Relaxed structures: Pbcn AlTaO4(010) on R-3c TeO3(10-11)

2 cells of AlTaO4(010) on 2 of TeO3(10-11), with [001] along [1-210]; the film is strained by +2.8% and +2.4% in the plane and −1.7% along its normal. The learned potential PET-MAD placed the film on the substrate, for up to three pairs of terminations. DFT then relaxed up to 6 Å on each side of the interface, with the rest of the substrate held and the rest of the film rigid, and the same atoms of each slab alone.

The interface (16 Al, 118 O, 16 Ta and 18 Te atoms), relaxed in r2SCAN+rVV10:
168
Lattice="4.883 0 0 0 9.1396 0 0 0 53.76" pbc="T T F"
O 0.32 8.348 6.793
O 1.044 1.885 6.876
O 4.719 7.188 7.151
Te 0.057 0.927 8.043
Te 2.387 5.603 8.075
O 3.227 0.047 8.438
O 0.836 4.578 8.387
O 4.15 2.493 8.939
O 1.747 7.114 8.993
O 3.327 4.989 9.59
O 0.884 0.401 9.688
Te 0.007 3.897 10.051
Te 2.482 8.538 10.114
O 1.593 2.907 10.451
O 4.045 7.499 10.457
O 0.738 5.399 11.007
O 3.231 0.86 11.07
O 4.038 3.315 11.65
O 1.602 7.869 11.67
Te 2.45 2.299 12.103
Te 0.011 6.849 12.093
O 0.878 1.294 12.49
O 3.315 5.853 12.493
O 1.755 3.758 13.103
O 4.196 8.328 13.103
O 3.319 1.656 13.669
O 0.877 6.226 13.669
Te 0 0.656 14.109
Te 2.442 5.226 14.109
O 4.005 4.227 14.549
O 1.564 8.796 14.549
O 0.686 2.125 15.115
O 3.128 6.695 15.115
O 4.005 0.024 15.68
O 1.564 4.593 15.68
Te 0 3.594 16.12
Te 2.442 8.164 16.12
O 3.319 2.594 16.56
O 0.877 7.164 16.56
O 1.755 0.492 17.126
O 4.196 5.062 17.126
O 0.877 2.961 17.692
O 3.319 7.53 17.692
Te 2.442 1.961 18.132
Te 0 6.531 18.132
O 4.005 0.961 18.572
O 1.564 5.531 18.572
O 3.128 3.429 19.137
O 0.686 7.999 19.137
O 1.559 1.32 19.714
O 4.016 5.911 19.715
Te 2.459 4.902 20.146
Te 4.863 0.323 20.166
O 0.912 3.871 20.591
O 3.294 8.457 20.634
O 4.192 1.8 21.185
O 1.728 6.348 21.182
O 3.353 4.298 21.703
O 0.83 8.8 21.745
Te 0.041 3.285 22.175
Te 2.388 7.807 22.206
O 1.471 2.114 22.709
O 3.974 6.897 22.753
O 0.748 4.761 23.191
O 3.032 0.103 23.26
O 3.915 2.821 23.671
O 1.458 7.274 23.863
Te 2.55 1.664 24.261
Te 4.846 6.133 24.297
O 3.329 5.213 24.694
O 1.678 3.013 25.231
O 4.032 0.963 25.285
O 1.611 0.595 25.657
O 4.304 7.443 25.787
O 1.04 5.531 25.881
Al 2.651 4.348 26.11
Al 3.102 8.78 26.206
O 4.145 3.254 26.304
Ta 0.348 2.014 26.912
O 1.973 7.833 27.403
O 3.543 5.345 27.503
Ta 0.371 6.561 27.476
O 3.814 0.579 27.607
O 1.833 3.356 27.569
O 1.239 0.969 28.793
O 4.408 2.95 28.829
O 1.143 5.533 28.856
O 4.399 7.574 28.865
Ta 2.926 4.15 29.042
Ta 2.706 8.926 29.095
Al 0.376 1.974 30.171
O 3.659 0.911 30.308
O 1.953 3.021 30.291
O 3.631 5.477 30.294
Al 0.341 6.531 30.279
O 1.945 7.598 30.285
O 1.201 0.912 31.563
Al 2.797 1.97 31.624
O 4.39 3.031 31.563
O 1.201 5.482 31.563
Al 2.797 6.54 31.624
O 4.39 7.601 31.563
Ta 0.356 4.253 32.786
Ta 0.356 8.823 32.786
O 3.637 0.945 32.993
O 1.956 2.997 32.992
O 3.637 5.515 32.993
O 1.956 7.567 32.992
O 1.192 0.706 34.384
O 4.401 3.237 34.383
O 1.192 5.275 34.384
O 4.401 7.807 34.383
Ta 2.796 1.968 34.586
Ta 2.796 6.538 34.586
O 3.628 0.753 35.819
O 1.968 3.187 35.819
Al 0.357 4.255 35.75
O 3.628 5.323 35.819
O 1.968 7.756 35.819
Al 0.357 8.825 35.75
O 1.186 0.754 37.09
O 4.409 3.186 37.089
O 1.186 5.323 37.09
O 4.409 7.756 37.089
Al 2.798 4.253 37.159
Al 2.798 8.823 37.159
Ta 0.355 1.969 38.323
Ta 0.355 6.539 38.323
O 3.635 0.701 38.525
O 1.958 3.237 38.525
O 3.635 5.271 38.525
O 1.958 7.807 38.525
O 1.197 0.945 39.917
O 4.398 2.994 39.917
O 1.197 5.515 39.917
O 4.398 7.563 39.917
Ta 2.796 4.255 40.122
Ta 2.796 8.825 40.122
O 3.643 0.91 41.348
Al 0.355 1.969 41.285
O 1.948 3.03 41.345
O 3.643 5.48 41.348
Al 0.355 6.539 41.285
O 1.948 7.6 41.345
O 1.206 0.907 42.619
O 4.388 3.036 42.619
O 1.206 5.477 42.619
O 4.388 7.606 42.619
Al 2.798 1.971 42.732
Al 2.798 6.54 42.732
Ta 0.359 4.253 43.794
Ta 0.359 8.822 43.794
O 3.672 0.96 44.079
O 1.92 2.986 44.075
O 3.672 5.53 44.079
O 1.92 7.556 44.075
O 1.29 0.663 45.454
O 4.306 3.279 45.453
O 1.29 5.233 45.454
O 4.306 7.848 45.453
Ta 2.804 1.965 45.787
Ta 2.804 6.535 45.787
Al 0.36 4.252 46.604
Al 0.36 8.822 46.604
O 3.9 0.899 46.931
O 1.704 3.038 46.928
O 3.9 5.469 46.931
O 1.704 7.608 46.928

The strained slab of Pbcn AlTaO4(010) alone (16 Al, 64 O and 16 Ta atoms), relaxed in r2SCAN+rVV10:
96
Lattice="4.883 0 0 0 9.1396 0 0 0 34.56" pbc="T T F"
O 1.459 0.896 6.815
O 4.141 3.037 6.815
O 1.459 5.465 6.815
O 4.141 7.606 6.815
Al 2.8 4.251 7.139
Al 2.8 8.821 7.139
Ta 0.358 1.966 7.952
Ta 0.358 6.536 7.952
O 3.731 0.656 8.297
O 1.868 3.277 8.297
O 3.731 5.225 8.297
O 1.868 7.846 8.297
O 1.228 0.956 9.66
O 4.37 2.977 9.66
O 1.228 5.525 9.66
O 4.369 7.547 9.66
Ta 2.798 4.252 9.944
Ta 2.798 8.821 9.944
Al 0.356 1.966 11.003
Al 0.356 6.536 11.003
O 3.649 0.906 11.123
O 1.946 3.029 11.123
O 3.649 5.475 11.123
O 1.946 7.599 11.123
O 1.202 0.908 12.389
O 4.39 3.027 12.389
O 1.202 5.478 12.389
O 4.39 7.597 12.389
Al 2.797 1.967 12.451
Al 2.797 6.537 12.451
Ta 0.356 4.249 13.613
Ta 0.356 8.819 13.613
O 3.637 0.941 13.819
O 1.956 2.993 13.818
O 3.637 5.511 13.819
O 1.956 7.563 13.818
O 1.192 0.702 15.21
O 4.401 3.234 15.209
O 1.192 5.272 15.21
O 4.401 7.803 15.209
Ta 2.797 1.964 15.412
Ta 2.797 6.534 15.412
O 3.628 0.749 16.645
O 1.968 3.183 16.646
Al 0.357 4.251 16.576
O 3.628 5.319 16.645
O 1.968 7.753 16.646
Al 0.357 8.821 16.576
O 1.186 0.75 17.916
O 4.409 3.183 17.915
O 1.186 5.32 17.916
O 4.409 7.752 17.915
Al 2.798 4.25 17.985
Al 2.798 8.819 17.985
Ta 0.355 1.965 19.149
Ta 0.355 6.535 19.149
O 3.635 0.697 19.352
O 1.958 3.233 19.351
O 3.635 5.267 19.352
O 1.958 7.803 19.351
O 1.197 0.941 20.744
O 4.398 2.99 20.744
O 1.197 5.511 20.744
O 4.398 7.56 20.744
Ta 2.796 4.252 20.949
Ta 2.796 8.822 20.949
Al 0.356 1.965 22.111
Al 0.356 6.535 22.111
O 3.644 0.906 22.174
O 1.948 3.026 22.172
O 3.644 5.476 22.174
O 1.948 7.596 22.172
O 1.206 0.903 23.445
O 4.388 3.032 23.445
O 1.206 5.473 23.445
O 4.388 7.602 23.445
Al 2.798 1.967 23.558
Al 2.798 6.537 23.558
Ta 0.36 4.249 24.62
Ta 0.36 8.819 24.62
O 3.672 0.956 24.905
O 1.92 2.982 24.901
O 3.672 5.526 24.905
O 1.92 7.552 24.901
O 1.29 0.659 26.28
O 4.307 3.275 26.279
O 1.29 5.229 26.28
O 4.307 7.845 26.279
Ta 2.804 1.961 26.613
Ta 2.804 6.531 26.613
Al 0.361 4.248 27.43
Al 0.361 8.818 27.43
O 3.9 0.895 27.757
O 1.705 3.035 27.754
O 3.9 5.465 27.757
O 1.705 7.604 27.754
